Relaxed structures from a DFT study of MoO2(acac)2 adsorbed on Mo(110) precovered with 11.4 Si per nm²

They can include metastable forms and reference structures, such as a clean host or a free molecule. Learned potentials proposed many of the starting structures, and made any amorphous part.

A slab (Mo100Si20), relaxed in rev-vdW-DF2 with the first 50 atoms held:
120
Lattice="13.6343 0 0 -4.5448 12.8545 0 0 0 22.5" pbc="T T F"
Mo 0 0 6
Mo 2.727 0 6
Mo 5.454 0 6
Mo 8.181 0 6
Mo 10.907 0 6
Mo -0.909 2.571 6
Mo 1.818 2.571 6
Mo 4.545 2.571 6
Mo 7.272 2.571 6
Mo 9.998 2.571 6
Mo -1.818 5.142 6
Mo 0.909 5.142 6
Mo 3.636 5.142 6
Mo 6.363 5.142 6
Mo 9.089 5.142 6
Mo -2.727 7.713 6
Mo 0 7.713 6
Mo 2.727 7.713 6
Mo 5.454 7.713 6
Mo 8.181 7.713 6
Mo -3.636 10.284 6
Mo -0.909 10.284 6
Mo 1.818 10.284 6
Mo 4.545 10.284 6
Mo 7.272 10.284 6
Mo 0.909 1.286 8.226
Mo 3.636 1.286 8.226
Mo 6.363 1.286 8.226
Mo 9.089 1.286 8.226
Mo 11.816 1.286 8.226
Mo 0 3.856 8.226
Mo 2.727 3.856 8.226
Mo 5.454 3.856 8.226
Mo 8.181 3.856 8.226
Mo 10.907 3.856 8.226
Mo -0.909 6.427 8.226
Mo 1.818 6.427 8.226
Mo 4.545 6.427 8.226
Mo 7.272 6.427 8.226
Mo 9.999 6.427 8.226
Mo -1.818 8.998 8.226
Mo 0.909 8.998 8.226
Mo 3.636 8.998 8.226
Mo 6.363 8.998 8.226
Mo 9.089 8.998 8.226
Mo -2.727 11.569 8.226
Mo 0 11.569 8.226
Mo 2.727 11.569 8.226
Mo 5.454 11.569 8.226
Mo 8.181 11.569 8.226
Mo 4.543 2.546 10.449
Mo 7.275 2.548 10.449
Mo 9.995 2.55 10.445
Mo -1.814 5.149 10.436
Mo 0.911 5.133 10.429
Mo 3.642 5.147 10.435
Mo 6.365 5.138 10.419
Mo 9.094 5.142 10.436
Mo -0.002 7.721 10.429
Mo 2.723 7.706 10.436
Mo 5.449 7.712 10.436
Mo 8.178 7.716 10.419
Mo 10.901 7.707 10.435
Mo -3.634 10.309 10.448
Mo 4.549 10.305 10.445
Mo 7.268 10.306 10.449
Mo 0 0.003 10.462
Mo 2.727 0 10.459
Mo 10.911 0.01 10.459
Mo 1.818 2.55 10.454
Mo -0.905 2.56 10.466
Mo -0.909 10.305 10.453
Mo 1.814 10.294 10.466
Mo 3.633 12.845 10.459
Mo 0.909 12.852 10.462
Mo 0.033 3.896 12.644
Mo 2.78 3.877 12.626
Mo 5.5 3.866 12.6
Mo 8.217 3.88 12.634
Mo 10.927 3.866 12.606
Mo -0.901 6.441 12.649
Mo 7.272 6.427 12.614
Mo -1.871 8.977 12.626
Mo 0.876 8.958 12.644
Mo 3.616 8.989 12.606
Mo 6.326 8.975 12.635
Mo 9.044 8.989 12.6
Mo 0.883 1.279 12.668
Mo 3.607 1.268 12.676
Mo 6.338 1.257 12.659
Mo 9.053 1.262 12.665
Mo 11.79 1.279 12.688
Mo 1.81 6.414 12.65
Mo 4.55 6.423 12.685
Mo 9.993 6.431 12.686
Mo -2.698 11.587 12.675
Mo 0.026 11.576 12.668
Mo 2.754 11.576 12.688
Mo 5.491 11.592 12.665
Mo 8.205 11.597 12.66
Si 7.396 2.427 14.646
Si 1.892 2.499 14.649
Si -0.983 10.356 14.648
Si 7.147 10.427 14.647
Si 4.756 2.347 14.658
Si 10.102 2.415 14.658
Si -0.738 2.451 14.672
Si -1.334 4.937 14.694
Si 2.241 7.919 14.695
Si 1.646 10.404 14.672
Si 4.442 10.439 14.658
Si 9.789 10.507 14.658
Si 4.49 4.78 14.819
Si 7.039 4.961 14.759
Si 7.508 7.893 14.757
Si 10.055 8.075 14.82
Si 9.834 4.83 14.857
Si 2.017 4.956 14.888
Si -1.106 7.898 14.887
Si 4.707 8.024 14.857

A slab (Mo100Si20), relaxed in rev-vdW-DF2 with the first 50 atoms held:
120
Lattice="13.6343 0 0 -4.5448 12.8545 0 0 0 22.5" pbc="T T F"
Mo 0 0 6
Mo 2.727 0 6
Mo 5.454 0 6
Mo 8.181 0 6
Mo 10.907 0 6
Mo -0.909 2.571 6
Mo 1.818 2.571 6
Mo 4.545 2.571 6
Mo 7.272 2.571 6
Mo 9.998 2.571 6
Mo -1.818 5.142 6
Mo 0.909 5.142 6
Mo 3.636 5.142 6
Mo 6.363 5.142 6
Mo 9.089 5.142 6
Mo -2.727 7.713 6
Mo 0 7.713 6
Mo 2.727 7.713 6
Mo 5.454 7.713 6
Mo 8.181 7.713 6
Mo -3.636 10.284 6
Mo -0.909 10.284 6
Mo 1.818 10.284 6
Mo 4.545 10.284 6
Mo 7.272 10.284 6
Mo 0.909 1.286 8.226
Mo 3.636 1.286 8.226
Mo 6.363 1.286 8.226
Mo 9.089 1.286 8.226
Mo 11.816 1.286 8.226
Mo 0 3.856 8.226
Mo 2.727 3.856 8.226
Mo 5.454 3.856 8.226
Mo 8.181 3.856 8.226
Mo 10.907 3.856 8.226
Mo -0.909 6.427 8.226
Mo 1.818 6.427 8.226
Mo 4.545 6.427 8.226
Mo 7.272 6.427 8.226
Mo 9.999 6.427 8.226
Mo -1.818 8.998 8.226
Mo 0.909 8.998 8.226
Mo 3.636 8.998 8.226
Mo 6.363 8.998 8.226
Mo 9.089 8.998 8.226
Mo -2.727 11.569 8.226
Mo 0 11.569 8.226
Mo 2.727 11.569 8.226
Mo 5.454 11.569 8.226
Mo 8.181 11.569 8.226
Mo 12.723 2.546 10.447
Mo 0.914 5.14 10.43
Mo 3.638 5.144 10.434
Mo 6.371 5.136 10.444
Mo 9.099 5.136 10.423
Mo 11.815 5.141 10.432
Mo -2.726 7.719 10.42
Mo -0.007 7.709 10.43
Mo 2.716 7.721 10.409
Mo 5.447 7.71 10.43
Mo 8.186 7.705 10.426
Mo 4.543 10.305 10.448
Mo 0.906 12.85 10.445
Mo 2.732 0.008 10.457
Mo 1.824 2.562 10.468
Mo 4.556 2.572 10.48
Mo 7.262 2.558 10.464
Mo 9.996 2.555 10.456
Mo -3.637 10.306 10.45
Mo -0.911 10.306 10.451
Mo 1.817 10.305 10.45
Mo 7.265 10.294 10.466
Mo -4.542 12.852 10.468
Mo 3.635 12.853 10.454
Mo 6.364 12.851 10.457
Mo 0.017 3.859 12.601
Mo 2.771 3.889 12.646
Mo 8.219 3.856 12.643
Mo 10.95 3.868 12.631
Mo 1.831 6.426 12.625
Mo 4.542 6.446 12.64
Mo 7.283 6.44 12.634
Mo 9.999 6.419 12.636
Mo -1.862 8.967 12.63
Mo 0.857 8.978 12.609
Mo 3.594 8.971 12.611
Mo 6.348 8.994 12.612
Mo 9.074 8.977 12.615
Mo 0.892 1.281 12.717
Mo 3.599 1.261 12.651
Mo 6.327 1.259 12.661
Mo 9.077 1.258 12.65
Mo 11.791 1.256 12.667
Mo 5.486 3.935 12.704
Mo -0.911 6.425 12.66
Mo -2.693 11.595 12.672
Mo 0.018 11.574 12.668
Mo 2.744 11.576 12.673
Mo 5.465 11.561 12.679
Mo 8.215 11.582 12.69
Si 10.152 2.39 14.649
Si 4.632 2.478 14.572
Si 7.475 2.203 14.683
Si -0.811 2.418 14.662
Si 2.051 2.49 14.702
Si 1.366 4.967 14.652
Si 1.627 10.447 14.655
Si 4.401 10.418 14.674
Si 9.9 10.436 14.663
Si -1.076 10.458 14.664
Si 7.06 10.46 14.684
Si 9.849 4.941 14.761
Si 5.882 6.285 14.82
Si 1.699 7.914 14.826
Si 10.144 7.924 14.823
Si -0.844 7.982 14.838
Si 7.653 8.068 14.754
Si -1.067 4.844 14.859
Si 4.133 8.001 14.924
Si 7.483 4.544 15.043

A slab (Mo100Si20), relaxed in rev-vdW-DF2 with the first 50 atoms held:
120
Lattice="13.6343 0 0 -4.5448 12.8545 0 0 0 22.5" pbc="T T F"
Mo 0 0 6
Mo 2.727 0 6
Mo 5.454 0 6
Mo 8.181 0 6
Mo 10.907 0 6
Mo -0.909 2.571 6
Mo 1.818 2.571 6
Mo 4.545 2.571 6
Mo 7.272 2.571 6
Mo 9.998 2.571 6
Mo -1.818 5.142 6
Mo 0.909 5.142 6
Mo 3.636 5.142 6
Mo 6.363 5.142 6
Mo 9.089 5.142 6
Mo -2.727 7.713 6
Mo 0 7.713 6
Mo 2.727 7.713 6
Mo 5.454 7.713 6
Mo 8.181 7.713 6
Mo -3.636 10.284 6
Mo -0.909 10.284 6
Mo 1.818 10.284 6
Mo 4.545 10.284 6
Mo 7.272 10.284 6
Mo 0.909 1.286 8.226
Mo 3.636 1.286 8.226
Mo 6.363 1.286 8.226
Mo 9.089 1.286 8.226
Mo 11.816 1.286 8.226
Mo 0 3.856 8.226
Mo 2.727 3.856 8.226
Mo 5.454 3.856 8.226
Mo 8.181 3.856 8.226
Mo 10.907 3.856 8.226
Mo -0.909 6.427 8.226
Mo 1.818 6.427 8.226
Mo 4.545 6.427 8.226
Mo 7.272 6.427 8.226
Mo 9.999 6.427 8.226
Mo -1.818 8.998 8.226
Mo 0.909 8.998 8.226
Mo 3.636 8.998 8.226
Mo 6.363 8.998 8.226
Mo 9.089 8.998 8.226
Mo -2.727 11.569 8.226
Mo 0 11.569 8.226
Mo 2.727 11.569 8.226
Mo 5.454 11.569 8.226
Mo 8.181 11.569 8.226
Mo 5.454 0.012 10.445
Mo 10.001 2.549 10.447
Mo 12.719 2.547 10.445
Mo 4.542 2.554 10.444
Mo -1.815 5.148 10.44
Mo 3.644 5.143 10.439
Mo 6.376 5.145 10.429
Mo 9.092 5.133 10.42
Mo 0.904 5.153 10.437
Mo -2.723 7.707 10.427
Mo 2.724 7.712 10.437
Mo 5.454 7.709 10.43
Mo 8.179 7.717 10.435
Mo -1.823 12.852 10.45
Mo 0 0.007 10.457
Mo 1.821 2.563 10.464
Mo 7.274 2.551 10.455
Mo -0.002 7.705 10.456
Mo -0.898 10.3 10.451
Mo 1.81 10.29 10.454
Mo 4.542 10.291 10.469
Mo 7.271 10.309 10.453
Mo 9.993 10.295 10.463
Mo 6.355 12.845 10.457
Mo 3.632 12.852 10.451
Mo 0.006 3.865 12.6
Mo 2.753 3.876 12.629
Mo 5.496 3.872 12.608
Mo 8.233 3.879 12.62
Mo 10.945 3.879 12.636
Mo 9.998 6.426 12.626
Mo -1.848 9.013 12.598
Mo 3.579 8.983 12.626
Mo 6.335 8.974 12.614
Mo 9.059 8.966 12.637
Mo 0.033 11.609 12.643
Mo 2.759 11.609 12.621
Mo 0.878 1.27 12.676
Mo 3.605 1.277 12.654
Mo 6.335 1.288 12.683
Mo 9.06 1.258 12.658
Mo 11.774 1.256 12.656
Mo -0.904 6.439 12.724
Mo 1.847 6.422 12.674
Mo 4.55 6.419 12.675
Mo 7.278 6.433 12.659
Mo 0.873 8.953 12.673
Mo -2.71 11.597 12.666
Mo 5.475 11.566 12.722
Mo 8.21 11.584 12.657
Si 1.685 10.418 14.545
Si 10.115 2.409 14.649
Si 7.32 10.312 14.633
Si -1.016 10.468 14.649
Si -0.787 2.359 14.653
Si 1.996 2.411 14.667
Si 4.644 2.381 14.662
Si 7.496 2.369 14.666
Si 1.3 4.846 14.702
Si 10.499 7.877 14.661
Si 9.905 10.373 14.657
Si 4.163 10.581 14.713
Si 7.223 4.873 14.816
Si 9.856 4.925 14.819
Si -0.685 8.073 14.837
Si 4.822 8.244 14.817
Si -1.141 4.769 14.86
Si 4.789 4.771 14.899
Si 7.201 7.896 14.891
Si 3.165 6.538 14.962

A slab (Mo100Si20), relaxed in rev-vdW-DF2 with the first 50 atoms held:
120
Lattice="13.6343 0 0 -4.5448 12.8545 0 0 0 22.5" pbc="T T F"
Mo 0 0 6
Mo 2.727 0 6
Mo 5.454 0 6
Mo 8.181 0 6
Mo 10.907 0 6
Mo -0.909 2.571 6
Mo 1.818 2.571 6
Mo 4.545 2.571 6
Mo 7.272 2.571 6
Mo 9.998 2.571 6
Mo -1.818 5.142 6
Mo 0.909 5.142 6
Mo 3.636 5.142 6
Mo 6.363 5.142 6
Mo 9.089 5.142 6
Mo -2.727 7.713 6
Mo 0 7.713 6
Mo 2.727 7.713 6
Mo 5.454 7.713 6
Mo 8.181 7.713 6
Mo -3.636 10.284 6
Mo -0.909 10.284 6
Mo 1.818 10.284 6
Mo 4.545 10.284 6
Mo 7.272 10.284 6
Mo 0.909 1.286 8.226
Mo 3.636 1.286 8.226
Mo 6.363 1.286 8.226
Mo 9.089 1.286 8.226
Mo 11.816 1.286 8.226
Mo 0 3.856 8.226
Mo 2.727 3.856 8.226
Mo 5.454 3.856 8.226
Mo 8.181 3.856 8.226
Mo 10.907 3.856 8.226
Mo -0.909 6.427 8.226
Mo 1.818 6.427 8.226
Mo 4.545 6.427 8.226
Mo 7.272 6.427 8.226
Mo 9.999 6.427 8.226
Mo -1.818 8.998 8.226
Mo 0.909 8.998 8.226
Mo 3.636 8.998 8.226
Mo 6.363 8.998 8.226
Mo 9.089 8.998 8.226
Mo -2.727 11.569 8.226
Mo 0 11.569 8.226
Mo 2.727 11.569 8.226
Mo 5.454 11.569 8.226
Mo 8.181 11.569 8.226
Mo 1.814 2.549 10.447
Mo 12.727 2.549 10.445
Mo -1.813 5.14 10.424
Mo 0.912 5.146 10.438
Mo 3.636 5.141 10.424
Mo 6.367 5.141 10.444
Mo 9.093 5.145 10.428
Mo -0.003 7.711 10.427
Mo 2.721 7.712 10.446
Mo 5.452 7.715 10.424
Mo 8.176 7.708 10.437
Mo 10.901 7.715 10.429
Mo -3.637 10.306 10.445
Mo 7.275 10.305 10.448
Mo 0 -0.001 10.454
Mo 2.731 0.005 10.46
Mo 5.454 0 10.464
Mo 8.18 0 10.463
Mo 7.271 2.548 10.454
Mo 9.997 2.547 10.451
Mo 4.549 2.557 10.464
Mo -0.908 10.306 10.453
Mo 1.819 10.307 10.454
Mo 4.54 10.298 10.462
Mo 6.359 12.851 10.459
Mo 0.035 3.881 12.629
Mo 2.748 3.869 12.609
Mo 5.484 3.883 12.637
Mo 8.23 3.882 12.623
Mo 10.953 3.865 12.604
Mo -0.915 6.428 12.637
Mo 4.545 6.427 12.635
Mo -1.862 8.989 12.612
Mo 0.86 8.976 12.622
Mo 3.604 8.972 12.64
Mo 6.339 8.985 12.612
Mo 9.053 8.974 12.626
Mo 0.872 1.27 12.668
Mo 3.607 1.268 12.68
Mo 6.337 1.278 12.672
Mo 9.059 1.268 12.682
Mo 11.79 1.262 12.656
Mo 1.82 6.436 12.693
Mo 7.265 6.417 12.687
Mo 10.003 6.427 12.65
Mo -2.7 11.591 12.657
Mo 0.028 11.589 12.68
Mo 2.755 11.58 12.671
Mo 5.483 11.587 12.673
Mo 8.216 11.584 12.671
Si -0.799 2.432 14.645
Si 7.371 2.474 14.65
Si 1.708 10.399 14.649
Si 9.89 10.42 14.645
Si 1.959 2.39 14.66
Si 10.2 2.372 14.658
Si 4.676 2.475 14.66
Si 4.121 4.952 14.698
Si 4.959 7.899 14.709
Si 4.428 10.379 14.657
Si -1.096 10.467 14.659
Si 7.12 10.471 14.664
Si 9.911 4.838 14.788
Si -1.098 4.926 14.788
Si 10.142 7.949 14.811
Si -0.771 7.981 14.765
Si 7.473 8.039 14.841
Si 1.627 4.813 14.854
Si 7.426 4.902 14.892
Si 1.72 7.978 14.89

A slab (C10H14Mo101O6Si20, net moment 2.2 μB), relaxed in rev-vdW-DF2 with the first 50 atoms held:
151
Lattice="13.6343 0 0 -4.5448 12.8545 0 0 0 30" pbc="T T F"
Mo 0 0 6
Mo 2.727 0 6
Mo 5.454 0 6
Mo 8.181 0 6
Mo 10.907 0 6
Mo -0.909 2.571 6
Mo 1.818 2.571 6
Mo 4.545 2.571 6
Mo 7.272 2.571 6
Mo 9.998 2.571 6
Mo -1.818 5.142 6
Mo 0.909 5.142 6
Mo 3.636 5.142 6
Mo 6.363 5.142 6
Mo 9.089 5.142 6
Mo -2.727 7.713 6
Mo 0 7.713 6
Mo 2.727 7.713 6
Mo 5.454 7.713 6
Mo 8.181 7.713 6
Mo -3.636 10.284 6
Mo -0.909 10.284 6
Mo 1.818 10.284 6
Mo 4.545 10.284 6
Mo 7.272 10.284 6
Mo 0.909 1.286 8.226
Mo 3.636 1.286 8.226
Mo 6.363 1.286 8.226
Mo 9.089 1.286 8.226
Mo 11.816 1.286 8.226
Mo 0 3.856 8.226
Mo 2.727 3.856 8.226
Mo 5.454 3.856 8.226
Mo 8.181 3.856 8.226
Mo 10.907 3.856 8.226
Mo -0.909 6.427 8.226
Mo 1.818 6.427 8.226
Mo 4.545 6.427 8.226
Mo 7.272 6.427 8.226
Mo 9.999 6.427 8.226
Mo -1.818 8.998 8.226
Mo 0.909 8.998 8.226
Mo 3.636 8.998 8.226
Mo 6.363 8.998 8.226
Mo 9.089 8.998 8.226
Mo -2.727 11.569 8.226
Mo 0 11.569 8.226
Mo 2.727 11.569 8.226
Mo 5.454 11.569 8.226
Mo 8.181 11.569 8.226
Mo 7.268 2.553 10.45
Mo 9.992 2.551 10.45
Mo -1.812 5.139 10.423
Mo 0.925 5.133 10.448
Mo 3.639 5.147 10.447
Mo 6.364 5.127 10.419
Mo 9.096 5.149 10.446
Mo 0 7.725 10.418
Mo 2.723 7.7 10.426
Mo 5.457 7.71 10.419
Mo 8.183 7.707 10.42
Mo 10.901 7.712 10.434
Mo 1.816 10.309 10.44
Mo 4.549 10.306 10.436
Mo 2.724 0.005 10.461
Mo 5.45 0.002 10.451
Mo 8.18 0.001 10.454
Mo 10.903 0.004 10.463
Mo -0.903 2.56 10.469
Mo 1.81 2.557 10.461
Mo 4.538 2.553 10.459
Mo -3.629 10.296 10.453
Mo -0.922 10.311 10.459
Mo 7.265 10.293 10.461
Mo 9.082 12.846 10.461
Mo 6.325 1.266 12.647
Mo 2.767 3.868 12.644
Mo 5.482 3.875 12.646
Mo 8.215 3.869 12.638
Mo 10.936 3.873 12.618
Mo -0.878 6.41 12.574
Mo 7.259 6.418 12.621
Mo 0.859 8.986 12.57
Mo 3.612 8.985 12.571
Mo 6.336 8.966 12.613
Mo 9.055 8.979 12.602
Mo 2.772 11.588 12.649
Mo 0.864 1.279 12.676
Mo 3.6 1.271 12.676
Mo 9.048 1.268 12.674
Mo 11.779 1.27 12.674
Mo 0.034 3.896 12.684
Mo 4.561 6.44 12.652
Mo 10.001 6.426 12.693
Mo 1.844 6.462 12.731
Mo -1.848 8.971 12.694
Mo -2.752 11.604 12.689
Mo 0.02 11.582 12.69
Mo 5.472 11.574 12.683
Mo 8.17 11.58 12.676
Si 1.705 10.389 14.541
Si 7.327 2.444 14.649
Si 4.424 10.266 14.642
Si -1.209 10.591 14.593
Si -0.79 2.416 14.681
Si 1.909 2.411 14.68
Si 4.705 2.371 14.681
Si 10.14 2.378 14.672
Si -1.408 5.019 14.698
Si 7.621 7.852 14.683
Si 7.044 10.375 14.672
Si 9.681 10.559 14.667
Si 9.706 4.793 14.795
Si 4.263 4.892 14.773
Si 7.047 4.933 14.804
Si -1.293 7.544 14.779
Si 1.548 7.997 14.847
Si 1.739 4.835 14.881
Si 3.965 7.773 14.863
Si 10.015 8.182 14.915
O 0.065 7.88 15.849
O -1.124 10.364 16.212
H 2.844 12.59 16.529
H 9.936 6.241 17.358
Mo -0.208 9.244 17.532
O 1.451 10.43 17.457
H 3.777 11.57 17.63
C 2.932 12.274 17.584
O -1.811 8.027 17.868
C 1.668 11.59 17.999
H 2.374 5.606 18.146
H 7.689 0.304 18.196
C -1.851 6.798 18.274
C 10.415 6.199 18.352
O 0.853 7.837 18.518
C -0.711 6.055 18.619
H 10.437 5.157 18.692
C 0.58 6.583 18.718
H -0.849 5.002 18.857
C 0.787 12.193 18.908
H 9.79 6.8 19.03
O -0.789 10.418 19.037
C 1.755 5.72 19.053
H 5.597 0.324 19.288
H 1.452 4.723 19.394
C -0.371 11.592 19.404
H 2.38 6.208 19.814
H -2.242 12.413 20.012
C -1.232 12.27 20.426
H 3.721 0.387 20.726
H -1.335 11.626 21.312

A slab (C10H14Mo101O6Si20, net moment 2.2 μB), relaxed in rev-vdW-DF2 with the first 50 atoms held:
151
Lattice="13.6343 0 0 -4.5448 12.8545 0 0 0 30" pbc="T T F"
Mo 0 0 6
Mo 2.727 0 6
Mo 5.454 0 6
Mo 8.181 0 6
Mo 10.907 0 6
Mo -0.909 2.571 6
Mo 1.818 2.571 6
Mo 4.545 2.571 6
Mo 7.272 2.571 6
Mo 9.998 2.571 6
Mo -1.818 5.142 6
Mo 0.909 5.142 6
Mo 3.636 5.142 6
Mo 6.363 5.142 6
Mo 9.089 5.142 6
Mo -2.727 7.713 6
Mo 0 7.713 6
Mo 2.727 7.713 6
Mo 5.454 7.713 6
Mo 8.181 7.713 6
Mo -3.636 10.284 6
Mo -0.909 10.284 6
Mo 1.818 10.284 6
Mo 4.545 10.284 6
Mo 7.272 10.284 6
Mo 0.909 1.286 8.226
Mo 3.636 1.286 8.226
Mo 6.363 1.286 8.226
Mo 9.089 1.286 8.226
Mo 11.816 1.286 8.226
Mo 0 3.856 8.226
Mo 2.727 3.856 8.226
Mo 5.454 3.856 8.226
Mo 8.181 3.856 8.226
Mo 10.907 3.856 8.226
Mo -0.909 6.427 8.226
Mo 1.818 6.427 8.226
Mo 4.545 6.427 8.226
Mo 7.272 6.427 8.226
Mo 9.999 6.427 8.226
Mo -1.818 8.998 8.226
Mo 0.909 8.998 8.226
Mo 3.636 8.998 8.226
Mo 6.363 8.998 8.226
Mo 9.089 8.998 8.226
Mo -2.727 11.569 8.226
Mo 0 11.569 8.226
Mo 2.727 11.569 8.226
Mo 5.454 11.569 8.226
Mo 8.181 11.569 8.226
Mo 7.268 2.553 10.45
Mo 9.992 2.551 10.45
Mo -1.812 5.138 10.423
Mo 0.925 5.133 10.447
Mo 3.64 5.146 10.446
Mo 6.364 5.127 10.419
Mo 9.096 5.148 10.446
Mo 0 7.725 10.419
Mo 2.723 7.7 10.426
Mo 5.457 7.71 10.419
Mo 8.183 7.707 10.42
Mo 10.901 7.712 10.434
Mo 1.816 10.309 10.44
Mo 4.549 10.305 10.436
Mo 2.725 0.004 10.461
Mo 5.45 0.002 10.451
Mo 8.18 0.001 10.454
Mo 10.903 0.004 10.463
Mo -0.903 2.56 10.469
Mo 1.81 2.557 10.461
Mo 4.538 2.552 10.459
Mo -3.628 10.296 10.453
Mo -0.922 10.311 10.459
Mo 7.265 10.293 10.461
Mo 9.083 12.846 10.461
Mo 6.325 1.266 12.648
Mo 2.768 3.868 12.644
Mo 5.482 3.874 12.646
Mo 8.215 3.869 12.639
Mo 10.936 3.873 12.618
Mo -0.878 6.41 12.574
Mo 7.259 6.418 12.621
Mo 0.859 8.986 12.571
Mo 3.613 8.985 12.571
Mo 6.336 8.966 12.613
Mo 9.055 8.979 12.603
Mo 2.772 11.588 12.649
Mo 0.864 1.279 12.676
Mo 3.6 1.271 12.676
Mo 9.048 1.268 12.674
Mo 11.779 1.27 12.674
Mo 0.034 3.895 12.684
Mo 4.561 6.44 12.652
Mo 10.001 6.426 12.693
Mo 1.844 6.462 12.731
Mo -1.847 8.971 12.695
Mo -2.751 11.604 12.69
Mo 0.02 11.582 12.69
Mo 5.472 11.574 12.682
Mo 8.17 11.58 12.676
Si 1.706 10.39 14.542
Si 7.328 2.442 14.65
Si 4.426 10.265 14.64
Si -1.206 10.589 14.595
Si -0.79 2.416 14.681
Si 1.91 2.411 14.68
Si 4.704 2.37 14.681
Si 10.14 2.378 14.672
Si -1.409 5.018 14.698
Si 7.62 7.851 14.684
Si 7.044 10.374 14.672
Si 9.683 10.558 14.668
Si 9.705 4.793 14.795
Si 4.265 4.891 14.774
Si 7.045 4.932 14.803
Si -1.293 7.542 14.779
Si 1.548 7.996 14.846
Si 1.74 4.835 14.881
Si 3.965 7.773 14.864
Si 10.015 8.18 14.915
O 0.065 7.876 15.849
O -1.117 10.362 16.215
H 2.889 12.56 16.578
H 9.936 6.21 17.344
Mo -0.206 9.236 17.534
O 1.465 10.403 17.465
H 3.814 11.495 17.642
C 2.982 12.215 17.624
O -1.82 8.033 17.864
C 1.71 11.544 18.035
H 2.332 5.562 18.153
H 7.762 0.224 18.257
C -1.875 6.808 18.279
C 10.385 6.223 18.353
O 0.841 7.816 18.518
C -0.744 6.054 18.63
H 10.389 5.201 18.75
C 0.553 6.567 18.725
H -0.894 5.004 18.875
H 9.744 6.865 18.976
C 0.85 12.139 18.969
C 1.718 5.692 19.062
O -0.769 10.4 19.053
H 5.685 0.252 19.377
H 1.404 4.702 19.411
C -0.32 11.552 19.454
H 2.353 6.177 19.817
H -2.167 12.398 20.1
C -1.158 12.218 20.502
H 3.821 0.315 20.829
H -1.271 11.55 21.368

A slab (C10H14Mo101O6Si20, net moment 1.8 μB), relaxed in rev-vdW-DF2 with the first 50 atoms held:
151
Lattice="13.6343 0 0 -4.5448 12.8545 0 0 0 30" pbc="T T F"
Mo 0 0 6
Mo 2.727 0 6
Mo 5.454 0 6
Mo 8.181 0 6
Mo 10.907 0 6
Mo -0.909 2.571 6
Mo 1.818 2.571 6
Mo 4.545 2.571 6
Mo 7.272 2.571 6
Mo 9.998 2.571 6
Mo -1.818 5.142 6
Mo 0.909 5.142 6
Mo 3.636 5.142 6
Mo 6.363 5.142 6
Mo 9.089 5.142 6
Mo -2.727 7.713 6
Mo 0 7.713 6
Mo 2.727 7.713 6
Mo 5.454 7.713 6
Mo 8.181 7.713 6
Mo -3.636 10.284 6
Mo -0.909 10.284 6
Mo 1.818 10.284 6
Mo 4.545 10.284 6
Mo 7.272 10.284 6
Mo 0.909 1.286 8.226
Mo 3.636 1.286 8.226
Mo 6.363 1.286 8.226
Mo 9.089 1.286 8.226
Mo 11.816 1.286 8.226
Mo 0 3.856 8.226
Mo 2.727 3.856 8.226
Mo 5.454 3.856 8.226
Mo 8.181 3.856 8.226
Mo 10.907 3.856 8.226
Mo -0.909 6.427 8.226
Mo 1.818 6.427 8.226
Mo 4.545 6.427 8.226
Mo 7.272 6.427 8.226
Mo 9.999 6.427 8.226
Mo -1.818 8.998 8.226
Mo 0.909 8.998 8.226
Mo 3.636 8.998 8.226
Mo 6.363 8.998 8.226
Mo 9.089 8.998 8.226
Mo -2.727 11.569 8.226
Mo 0 11.569 8.226
Mo 2.727 11.569 8.226
Mo 5.454 11.569 8.226
Mo 8.181 11.569 8.226
Mo 10.909 0.015 10.447
Mo 4.541 2.546 10.449
Mo 7.272 2.555 10.448
Mo 9.992 2.554 10.443
Mo -1.813 5.143 10.428
Mo 0.913 5.126 10.427
Mo 3.639 5.145 10.438
Mo 6.364 5.137 10.42
Mo 9.098 5.147 10.44
Mo -0.001 7.729 10.441
Mo 2.723 7.707 10.436
Mo 5.448 7.709 10.429
Mo 8.179 7.718 10.409
Mo 10.902 7.711 10.446
Mo 4.548 10.304 10.434
Mo 7.265 10.309 10.438
Mo 3.63 12.851 10.449
Mo 1.819 2.549 10.455
Mo -0.905 2.56 10.472
Mo -3.625 10.292 10.46
Mo -0.916 10.3 10.482
Mo 1.81 10.289 10.464
Mo -4.539 12.853 10.458
Mo -1.816 12.851 10.463
Mo 0.907 12.852 10.453
Mo 2.779 3.871 12.635
Mo 5.492 3.861 12.606
Mo 8.215 3.884 12.643
Mo 10.921 3.872 12.617
Mo -0.884 6.398 12.623
Mo 7.268 6.426 12.604
Mo 3.618 9.001 12.6
Mo 6.323 8.978 12.614
Mo 9.022 8.982 12.587
Mo 2.768 11.598 12.647
Mo 8.184 11.598 12.641
Mo 0.877 1.279 12.671
Mo 3.604 1.263 12.679
Mo 6.337 1.268 12.652
Mo 9.048 1.272 12.664
Mo 11.785 1.284 12.685
Mo 0.032 3.881 12.658
Mo 1.812 6.413 12.651
Mo 4.549 6.426 12.687
Mo 9.988 6.438 12.674
Mo -1.835 8.972 12.711
Mo 0.892 8.957 12.664
Mo -2.736 11.594 12.707
Mo 0.042 11.575 12.695
Mo 5.486 11.598 12.658
Si 1.783 10.368 14.619
Si 7.09 10.46 14.635
Si 9.665 10.528 14.65
Si -1.166 10.55 14.601
Si 4.741 2.349 14.666
Si -0.73 2.412 14.689
Si 7.379 2.431 14.65
Si 10.099 2.394 14.664
Si 1.895 2.47 14.657
Si -1.375 4.932 14.694
Si 6.984 4.983 14.743
Si 2.301 7.86 14.679
Si 4.401 10.495 14.659
Si 4.438 4.787 14.808
Si -1.464 7.548 14.812
Si 7.312 7.873 14.779
Si 4.722 8.056 14.846
Si 9.78 4.806 14.855
Si 1.953 4.937 14.893
Si 9.821 8.101 14.858
O -0.68 7.785 16.234
O -1.072 10.445 16.233
H 3.809 10.089 17.447
H 8.372 7.867 17.56
Mo -0.772 9.131 17.638
O 1.221 9.333 17.717
O -2.745 8.85 17.907
H 3.621 8.585 18.347
C 3.453 9.671 18.406
C 10.223 7.988 18.612
C 8.736 8.138 18.567
C 1.993 9.95 18.557
H 8.462 9.191 18.724
O -0.558 7.641 18.999
O -0.801 10.562 19.081
H 4.042 10.102 19.224
C 10.832 6.962 19.346
H 8.236 7.503 19.308
C -1.42 6.816 19.499
C 1.514 10.847 19.521
H -0.262 5.034 19.578
C 0.162 11.141 19.726
H 10.183 6.243 19.844
H 2.247 11.362 20.14
H 3.755 0.132 20.203
C -0.835 5.672 20.269
C -0.271 12.169 20.727
H -1.605 5.065 20.759
H -0.125 6.05 21.02
H 0.576 12.583 21.287
H -0.994 11.725 21.426
